Relaxed structures: amorphous Mo51Y20Zr17Al12

A learned potential made each cell by melting and quenching, and DFT then relaxed it at 0 K.

A cell of the glass, with its volume free (12 Al, 51 Mo, 20 Y and 17 Zr atoms), relaxed in r2SCAN:
100
Lattice="12.6335 0 0 0 12.6335 0 0 0 12.6335" pbc="T T T"
Mo 3.415 3.883 0.131
Mo 9.88 2.63 0.232
Mo 4.647 6.768 0.277
Y 8.875 12.121 0.497
Zr 2.133 1.174 0.637
Mo 7.202 2.24 0.659
Mo 6.845 9.249 0.675
Mo 2.492 10.927 0.746
Mo 4.781 1.923 0.808
Zr 5.398 11.728 0.777
Mo 9.477 6.708 0.952
Y 11.88 10.001 1.267
Mo 4.436 8.852 1.489
Mo 0.805 3.716 1.656
Y 11.808 0.913 1.754
Mo 7.085 6.584 1.773
Mo 10.767 4.144 1.923
Mo 2.787 6.055 2.134
Y 12.378 6.734 2.237
Mo 5.157 4.749 2.299
Mo 8.077 4.163 2.37
Al 1.925 8.835 2.609
Zr 9.038 8.937 2.666
Al 3.839 0.355 2.808
Mo 8.926 1.841 2.841
Mo 3.236 3.118 2.862
Mo 1.634 11.58 2.989
Mo 3.986 10.36 3.491
Y 6.802 11.477 3.584
Mo 6.721 8.277 3.671
Mo 1.505 1.579 3.791
Mo 4.217 7.604 3.849
Zr 9.969 12.046 3.76
Y 5.958 2.251 3.887
Y 9.474 6.104 4.246
Zr 1.017 4.439 4.286
Zr 11.139 2.478 4.612
Mo 3.807 5.108 4.736
Mo 0.116 12.359 4.685
Mo 1.747 7.178 4.752
Y 11.967 9.429 4.774
Zr 6.372 5.665 4.893
Al 8.429 3.398 5.172
Mo 2.386 9.617 5.273
Mo 8.483 0.681 5.54
Al 3.277 2.74 5.728
Al 12.066 6.534 5.676
Y 3.488 12.386 5.762
Zr 5.395 9.107 6.011
Y 8.778 9.822 6.009
Mo 10.958 12.29 6.422
Mo 3.422 7.176 6.639
Al 6.42 11.732 6.592
Y 0.682 1.741 6.976
Mo 10.922 4.635 7.098
Al 0.726 11.164 7.068
Mo 9.909 1.925 7.244
Y 6.487 1.959 7.293
Y 1.424 5.046 7.308
Mo 0.865 8.419 7.291
Y 8.052 6.966 7.524
Y 4.742 4.579 7.708
Mo 8.628 4.1 7.766
Mo 11.136 9.811 8.112
Y 3.382 10.107 8.234
Mo 11.55 7.089 8.265
Mo 3.557 1.395 8.413
Al 5.121 7.551 8.621
Al 6.709 9.671 8.65
Y 8.688 12.001 8.738
Mo 11.636 12.566 8.842
Mo 5.322 12.253 9.031
Mo 2.005 7.368 9.191
Zr 11.518 3.092 9.446
Mo 9.273 8.971 9.509
Al 6.927 4.903 9.83
Zr 9.707 5.844 9.908
Zr 0.825 10.255 9.919
Mo 0.95 0.713 9.977
Zr 2.138 3.249 10.124
Mo 0.213 5.63 10.065
Y 8.465 2.326 10.294
Zr 5.096 2.525 10.428
Zr 3.971 5.8 10.543
Mo 10.707 10.664 10.821
Zr 3.394 12.42 10.955
Zr 11.634 7.957 11.109
Y 4.653 9.448 11.068
Mo 7.429 10.574 11.103
Mo 6.453 0.286 11.233
Zr 7.164 7.373 11.224
Al 10.95 0.794 11.272
Mo 0.296 11.84 11.96
Mo -0.001 2.839 12.085
Y 1.95 8.265 12.235
Mo 8.593 4.79 12.286
Mo 11.486 5.085 12.275
Mo 1.558 5.456 12.338
Al 9.3 9.094 12.353
Mo 6.069 4.453 12.457

A cell of the glass, with its volume free (12 Al, 51 Mo, 20 Y and 17 Zr atoms), relaxed in r2SCAN:
100
Lattice="12.6254 0 0 0 12.6254 0 0 0 12.6254" pbc="T T T"
Mo 6.746 5.05 0.068
Mo 8.521 10.378 0.081
Mo 7.392 0.479 0.257
Y 12.54 6.058 0.289
Al 10.218 7.922 0.297
Mo 4.148 4.154 0.373
Zr 4.926 7.21 0.621
Al 2.145 8.016 0.639
Mo 1.7 3.497 0.695
Mo 10.72 3.688 0.691
Zr 2.584 10.979 0.732
Mo 4.771 0.619 0.857
Y 5.881 10.372 1.248
Al 6.48 2.725 1.377
Zr 12.204 11.318 1.443
Zr 12.113 1.665 1.681
Al 9.082 1.875 2.025
Mo 8.501 4.423 2.136
Y 7.838 7.568 2.199
Mo 10.023 9.659 2.179
Mo 2.016 0.574 2.283
Mo 9.356 11.975 2.341
Mo 10.409 6.15 2.577
Y 2.76 5.756 2.708
Mo 3.33 9.12 2.666
Mo 12.549 4.807 2.838
Mo 6.84 0.334 2.949
Zr 5.86 5.084 2.949
Y 0.085 8.3 2.889
Mo 4.186 12.086 3.073
Y 4.188 2.486 3.197
Mo 5.051 7.822 3.467
Mo 1.198 2.706 3.758
Al 1.614 10.886 3.947
Zr 10.715 3.381 4.039
Mo 12.332 0.257 4.071
Mo 7.342 2.705 4.059
Zr 7.89 10.444 4.272
Mo 11.133 10.639 4.413
Mo 9.828 8.404 4.659
Y 9.484 0.569 5.104
Y 8.331 5.535 5.097
Mo 11.315 6.407 5.056
Y 4.753 10.101 5.211
Zr 2.714 0.68 5.34
Mo 0.585 5.028 5.412
Y 2.165 7.87 5.42
Mo 5.764 3.565 5.749
Zr 6.026 0.492 5.774
Zr 5.15 6.405 5.847
Mo 0.186 2.22 5.955
Y 2.978 3.852 6.201
Al 7.488 8.393 6.26
Al 11.978 8.733 6.299
Mo 9.715 10.232 6.719
Al 10.886 4.424 6.797
Y 0.181 11.597 6.844
Mo 6.656 10.813 7.371
Y 7.913 3.014 7.567
Zr 9.844 7.158 7.579
Mo 4.547 1.877 7.86
Mo 12.548 6.547 7.888
Al 8.523 12.557 7.901
Mo 1.591 1.54 8.037
Y 11.043 1.678 7.998
Mo 7.139 6.162 7.96
Y 3.643 11.276 8.045
Mo 0.577 4.03 8.209
Al 1.456 8.973 8.172
Mo 5.248 4.659 8.264
Zr 2.706 6.302 8.418
Zr 5.369 8.185 8.367
Mo 6.046 0.261 8.908
Mo 11.467 9.299 8.915
Zr 8.467 9.591 8.939
Al 10.474 11.807 9.439
Zr 10.394 4.495 9.765
Mo 3.091 0.844 9.876
Mo 8.859 1.675 10.071
Zr 2.902 3.574 10.083
Al 7.569 4.654 10.185
Mo 10.944 7.368 10.395
Mo 0.762 7.695 10.395
Mo 6.017 10.114 10.437
Mo 0.464 5.054 10.452
Mo 5.027 5.831 10.523
Y 0.772 11.409 10.497
Mo 7.813 11.793 10.666
Y 3.438 8.929 10.785
Y 5.731 2.411 10.904
Y 12.594 2.13 10.974
Y 7.721 7.58 11.063
Mo 4.723 11.985 11.23
Mo 10.454 10.046 11.351
Mo 2.797 5.935 11.764
Zr 10.083 0.349 12.186
Mo 8.463 2.909 12.172
Mo 2.628 1.464 12.421
Mo 9.387 5.528 12.423
Mo 12.598 9.173 12.356

A cell of the glass, with its volume free (12 Al, 51 Mo, 20 Y and 17 Zr atoms), relaxed in r2SCAN:
100
Lattice="12.6526 0 0 0 12.6526 0 0 0 12.6526" pbc="T T T"
Mo 4.117 2.175 0.02
Mo 11.138 2.926 0.013
Y 9.077 11.889 0.287
Mo 11.038 5.362 0.485
Al 5.008 12.422 0.619
Mo 5.822 6.125 0.746
Mo 6.796 1.73 0.807
Mo 2.769 7.607 0.756
Mo 6.648 10.409 0.945
Zr 8.301 3.941 1.01
Y 10.592 8.446 1.108
Mo 0.65 4.516 1.209
Y 0.811 10.42 1.188
Mo 5.292 3.889 1.636
Al 7.58 8.098 1.641
Mo 2.612 0.42 1.752
Y 12.61 1.246 2.168
Al 2.682 3.126 2.225
Mo 9.152 6.122 2.172
Mo 0.84 7.019 2.221
Al 5 8.427 2.224
Mo 7.198 12.379 2.459
Zr 9.427 1.629 2.596
Mo 4.807 1.494 2.778
Mo 11.047 3.645 2.962
Mo 2.344 8.926 3.058
Y 3.474 5.963 3.175
Zr 6.688 5.755 3.357
Mo 11.574 5.998 3.428
Y 4.311 11.303 3.439
Mo 7.004 2.638 3.606
Al 12.186 8.958 3.636
Mo 9.046 4.42 4.211
Y 7.18 9.824 4.17
Y 10.23 11.566 4.153
Mo 2.385 1.202 4.271
Zr 1.042 11.29 4.357
Zr 1.008 4.034 4.491
Mo 4.288 3.441 4.57
Y 9.331 7.653 4.631
Mo 7.263 0.302 4.747
Mo 12.393 1.711 4.877
Y 1.078 7.131 5.424
Zr 4.103 8.821 5.37
Al 4.822 1.094 5.668
Al 5.553 6.085 5.768
Mo 11.072 5.302 5.925
Zr 9.595 2.427 6.02
Mo 6.623 3.437 6.03
Mo 11.184 9.296 6.152
Mo 5.632 11.099 6.341
Mo 3.308 4.912 6.446
Mo 2.804 11.874 6.377
Mo 8.198 5.403 6.629
Mo 8.925 10.328 6.863
Zr 2.34 2.207 7.022
Mo 12.141 3.027 7.072
Y 11.949 12.461 7.102
Zr 1.288 9.519 7.189
Zr 7.288 0.692 7.294
Zr 6.786 8.102 7.287
Mo 3.749 7.066 7.461
Mo 9.796 7.395 7.542
Mo 1.119 4.874 7.585
Mo 5.03 2.829 8.051
Mo 12.252 7.146 8.135
Al 5.927 5.454 8.305
Zr 4.271 0.143 8.363
Mo 10.423 4.827 8.418
Mo 11.393 9.635 8.548
Mo 6.855 10.753 8.471
Mo 1.604 11.861 8.722
Zr 7.888 3.274 8.752
Y 4.029 9.791 8.76
Mo 3.541 4.659 9.203
Al 0.648 1.667 9.308
Mo 10.558 2.439 9.256
Mo 8.738 9.077 9.311
Y 9.391 12.218 9.417
Mo 8.168 6.251 9.477
Y 2.13 7.009 9.851
Mo 3.246 2.528 10.235
Y 0.213 4.384 10.496
Zr 10.821 7.193 10.484
Y 6.197 0.801 10.577
Y 0.791 9.621 10.623
Y 5.557 7.395 10.655
Mo 9.619 4.425 10.926
Mo 6.586 10.563 11.036
Zr 2.61 0.083 11.243
Zr 6.126 4.151 11.188
Al 10.564 10.002 11.171
Y 11.956 0.207 11.444
Al 8.819 1.968 11.474
Mo 8.135 8.841 11.733
Mo 8.395 6.362 12.144
Zr 3.184 4.962 12.339
Al 0.402 6.956 12.305
Y 3.863 9.896 12.391
Mo 1.403 2.368 12.503

A cell of the glass, with its volume free (12 Al, 51 Mo, 20 Y and 17 Zr atoms), relaxed in r2SCAN:
100
Lattice="12.6274 0 0 0 12.6274 0 0 0 12.6274" pbc="T T T"
Y 3.64 3.412 0.01
Mo 3.559 6.505 0.064
Zr 1.45 8.329 0.117
Mo 8.904 11.383 0.14
Y 11.035 9.423 0.354
Mo 1.439 11.182 0.497
Mo 6.577 12.029 0.694
Mo 11.915 4.195 0.809
Zr 3.736 0.459 1.07
Zr 6.516 2.633 1.157
Al 11.565 12.049 1.367
Al 5.637 7.652 1.559
Mo 1.779 5.172 1.729
Mo 7.848 5.726 2.003
Mo 9.658 3.765 2.121
Y 12.094 6.787 2.298
Mo 2.77 7.693 2.275
Mo 8.895 8.091 2.338
Zr 8.726 0.696 2.385
Al 11.747 1.931 2.389
Zr 3.57 10.463 2.488
Mo 1.936 2.644 2.624
Mo 1.185 0.093 2.687
Y 4.666 5.11 2.83
Zr 6.844 10.02 2.939
Mo 9.74 10.591 2.945
Mo 5.924 0.061 3.194
Zr 0.243 10.083 3.156
Mo 4.49 2.122 3.265
Zr 12.549 4.188 3.811
Mo 11.122 12.461 4.036
Mo 6.919 7.011 4.089
Mo 4.544 8.128 4.125
Mo 3.174 0.159 4.241
Mo 10.862 8.395 4.172
Al 10.152 2.394 4.53
Y 7.1 3.246 4.502
Y 9.556 5.548 4.618
Mo 2.41 9.756 4.927
Y 2.217 6.249 5.04
Zr 0.453 1.549 5.059
Mo 4.937 10.811 5.058
Mo 8.645 8.7 5.224
Zr 7.966 11.815 5.245
Mo 10.668 10.582 5.599
Al 5.42 0.826 5.822
Mo 5.041 6.019 5.901
Al 12.028 6.394 5.856
Al 0.539 11.549 5.933
Y 3.166 2.854 5.962
Mo 0.33 8.859 6.018
Mo 6.387 8.896 6.148
Mo 7.426 6.077 6.585
Mo 3.166 11.936 6.668
Zr 3.687 8.616 7.035
Y 10.599 0.736 7.134
Al 8.798 3.602 7.086
Mo 10.637 8.373 7.155
Y 0.214 3.797 7.457
Mo 5.924 11.123 7.481
Mo 8.601 10.7 7.709
Y 5.688 3.725 7.776
Mo 1.126 6.902 7.92
Mo 3.083 5.501 8.029
Al 8.231 8.072 8.14
Mo 1.344 9.967 8.075
Mo 11.478 10.539 8.189
Y 7.421 1.067 8.276
Mo 5.563 6.913 8.3
Y 10.449 5.723 8.403
Zr 1.403 0.438 8.52
Mo 4.503 0.761 8.468
Zr 3.833 10.985 9.3
Mo 6.11 9.067 9.365
Al 3.204 2.844 9.611
Al 11.734 1.883 9.738
Mo 9.152 2.754 9.718
Y 7.729 5.529 9.911
Zr 2.987 7.847 9.946
Y 12.013 8.116 9.974
Mo 9.376 9.857 9.964
Mo 9.535 12.398 9.964
Mo 4.484 5.275 10.311
Zr 6.892 11.373 10.383
Mo 6.086 3.188 10.745
Mo 1.449 10.382 10.659
Y 1.146 5.168 10.807
Zr 11.911 11.76 10.883
Mo 10.766 4.097 10.969
Mo 2.748 0.161 11.059
Mo 5.055 0.943 11.129
Mo 5.711 7.335 11.318
Al 7.712 1.171 11.58
Y 4.397 9.915 12.259
Y 10.38 1.541 12.411
Y 0.829 1.819 12.401
Mo 8.619 3.693 12.41
Y 9.885 6.455 12.449
Zr 7.677 8.957 12.453
Mo 6.306 5.273 12.612

A cell of the glass, with its volume free (12 Al, 51 Mo, 20 Y and 17 Zr atoms), relaxed in r2SCAN:
100
Lattice="12.6221 0 0 0 12.6221 0 0 0 12.6221" pbc="T T T"
Zr 8.834 1.917 0.181
Mo 0.526 4.739 0.419
Mo 10.138 4.799 0.411
Zr 1.523 1.615 0.575
Mo 11.35 7.266 0.602
Y 3.785 4.027 0.667
Zr 10.129 10.048 0.717
Zr 7.291 8.854 0.779
Al 2.622 9.02 0.78
Y 7.077 5.128 0.98
Al 4.79 7.373 1.271
Mo 4.985 10.171 1.529
Mo 11.638 2.562 1.645
Al 7.506 11.644 1.639
Mo 0.147 11.797 1.555
Mo 1.977 6.53 1.76
Mo 2.717 11.553 2.054
Y 6.375 2.137 2.388
Zr 0.226 8.915 2.354
Zr 9.327 6.908 2.516
Mo 9.353 3.618 2.568
Al 11.754 5.354 2.673
Y 9.941 0.36 2.79
Mo 1.458 3.738 2.844
Mo 3.159 2.072 3.118
Al 6.545 7.482 3.368
Y 4.313 5.269 3.718
Y 3.472 8.647 3.738
Zr 0.656 0.899 3.803
Y 5.069 11.999 3.834
Y 8.676 9.955 3.859
Mo 1.25 6.491 4.061
Al 11.598 10.864 4.202
Mo 11.481 2.914 4.285
Mo 11.187 7.761 4.284
Mo 1.694 10.959 4.284
Mo 7.344 4.862 4.426
Mo 9.785 5.118 4.723
Zr 8.474 2.396 4.964
Mo 6.142 9.504 5.163
Mo 0.584 8.991 5.338
Mo 12.448 4.883 5.36
Zr 2.402 3.674 5.509
Al 2.856 0.702 5.741
Y 5.406 2.42 5.738
Mo 5.373 7.408 5.982
Y 8.341 7.374 6.02
Zr 10.389 0.62 6.213
Mo 0.48 11.88 6.335
Y 7.187 12.107 6.388
Zr 2.565 6.815 6.536
Al 0.391 2.027 6.642
Y 3.783 10.423 6.816
Mo 4.995 5.167 6.888
Mo 7.68 4.542 7.01
Y 10.327 10.034 7.098
Y 11.814 7.065 7.178
Y 10.607 3.766 7.494
Mo 6.87 9.422 7.605
Mo 7.991 2.065 7.766
Mo 0.978 4.746 7.847
Mo 3.077 2.618 7.903
Al 4.9 0.528 8.232
Mo 11.819 0.033 8.341
Mo 2.042 0.241 8.352
Y 0.809 9.964 8.541
Mo 6.549 6.288 8.587
Mo 8.795 11.777 8.748
Mo 5.807 3.154 8.755
Mo 3.363 4.982 8.926
Al 9.264 6.65 8.908
Zr 4.569 8.001 9.067
Al 1.476 6.972 9.377
Mo 5.996 10.904 9.437
Zr 0.548 2.553 9.534
Mo 3.552 11.307 9.761
Mo 7.269 0.779 9.911
Zr 10.115 1.427 9.95
Y 8.09 9.108 10.198
Y 8.417 4.181 10.29
Zr 11.661 5.474 10.382
Zr 11.232 8.38 10.437
Mo 5.368 4.945 10.506
Mo 10.724 11.155 10.492
Y 3.554 1.83 10.593
Mo 2.466 9.24 10.72
Mo 0.742 12.568 10.686
Mo 1.776 4.518 10.911
Mo 6.329 6.982 11.457
Zr 3.361 6.649 11.606
Al 6.271 2.67 11.682
Mo 8.564 11.833 11.663
Mo 11.676 3.06 11.791
Mo 4.833 9.337 11.759
Mo 9.089 6.866 11.943
Mo 0.781 7.49 11.996
Mo 0.153 10.146 12.219
Mo 2.511 11.528 12.207
Y 5.44 12.4 12.342
Mo 11.303 0.281 12.405

A cell of the glass, with its volume free (12 Al, 51 Mo, 20 Y and 17 Zr atoms), relaxed in r2SCAN:
100
Lattice="12.6304 0 0 0 12.6304 0 0 0 12.6304" pbc="T T T"
Zr 10.508 6.678 0.51
Zr 3.355 8.489 0.476
Mo 10.659 2.883 0.572
Mo 3.042 1.01 0.735
Al 7.565 7.233 0.7
Mo 0.59 1.7 0.762
Zr 0.394 4.663 0.765
Zr 11.531 9.44 1.027
Mo 3.334 11.164 1.222
Zr 8.288 0.4 1.293
Mo 7.97 3.01 1.472
Mo 0.824 7.564 1.54
Y 6.28 10.361 1.549
Mo 2.951 5.664 1.618
Mo 0.083 11.915 1.814
Zr 5.195 3.815 2.185
Mo 10.552 1.31 2.534
Mo 7.807 5.216 2.503
Mo 2.653 3.011 2.581
Al 10.073 11.273 2.679
Y 5.18 0.615 2.795
Mo 1.498 10.112 2.756
Zr 10.39 4.359 2.902
Y 5.581 7.083 2.897
Mo 0.081 2.539 3.003
Al 2.209 0.327 3.068
Y 8.976 8.325 3.113
Mo 11.561 6.91 3.254
Al 2.875 7.779 3.27
Mo 0.668 5.135 3.682
Mo 11.798 9.6 3.889
Mo 3.169 5.18 4.243
Al 7.302 11.436 4.243
Y 7.59 2.423 4.294
Y 4.19 10.188 4.585
Y 12.389 12.388 4.677
Mo 9.401 0.324 4.774
Mo 4.399 2.563 4.86
Al 5.712 4.924 4.971
Al 1.74 2.951 5.16
Y 1.008 7.751 5.392
Mo 9.709 10.612 5.367
Y 8.642 5.373 5.639
Y 11.42 2.62 5.815
Mo 11.416 5.618 5.806
Al 10.543 8.076 5.817
Mo 3.912 7.178 5.875
Y 2.833 0.24 6.02
Y 7.049 8.789 5.98
Mo 5.988 0.433 6.177
Mo 0.958 5.123 6.601
Mo 12.213 10.147 6.587
Mo 3.684 4.271 6.797
Mo 5.868 3.128 7.084
Mo 8.01 11.64 7.095
Al 10.682 12.322 7.201
Mo 2.073 9.766 7.288
Mo 5.05 11.338 7.537
Y 8.593 1.978 7.59
Mo 4.321 8.866 7.75
Mo 0.782 0.115 7.84
Y 5.937 6.115 7.937
Mo 9.176 7.004 7.915
Zr 1.325 2.896 8.123
Mo 9.94 9.68 8.065
Zr 10.974 4.366 8.487
Zr 2.692 6.537 8.496
Y 12.272 7.522 8.484
Zr 4.269 1.514 8.621
Mo 2.695 11.395 8.948
Mo 11.484 1.296 9.073
Mo 6.636 0.129 9.216
Y 7.162 9.451 9.233
Mo 8.435 5.023 9.276
Zr 12.487 10.861 9.349
Mo 3.629 4.085 9.55
Mo 9.33 11.738 9.556
Al 6.288 3.498 9.734
Al 0.897 4.858 10.213
Mo 2.231 8.889 10.164
Mo 9.779 7.264 10.266
Mo 4.446 7.741 10.347
Y 1.822 1.136 10.691
Mo 7.255 6.892 10.703
Mo 10.862 9.423 10.732
Y 8.924 2.015 10.783
Zr 4.47 11.044 10.946
Mo 12.052 2.726 10.971
Mo 10.969 4.977 11.096
Mo 7.384 11.769 11.302
Mo 0.355 7.566 11.53
Mo 2.58 6.225 11.683
Mo 6.013 8.816 11.946
Y 5.641 1.665 12.027
Zr 5.24 5.514 12.137
Y 11.018 12.402 12.055
Zr 8.248 4.731 12.169
Zr 1.332 10.705 12.18
Zr 8.768 9.7 12.267
Al 3.038 3.553 12.41
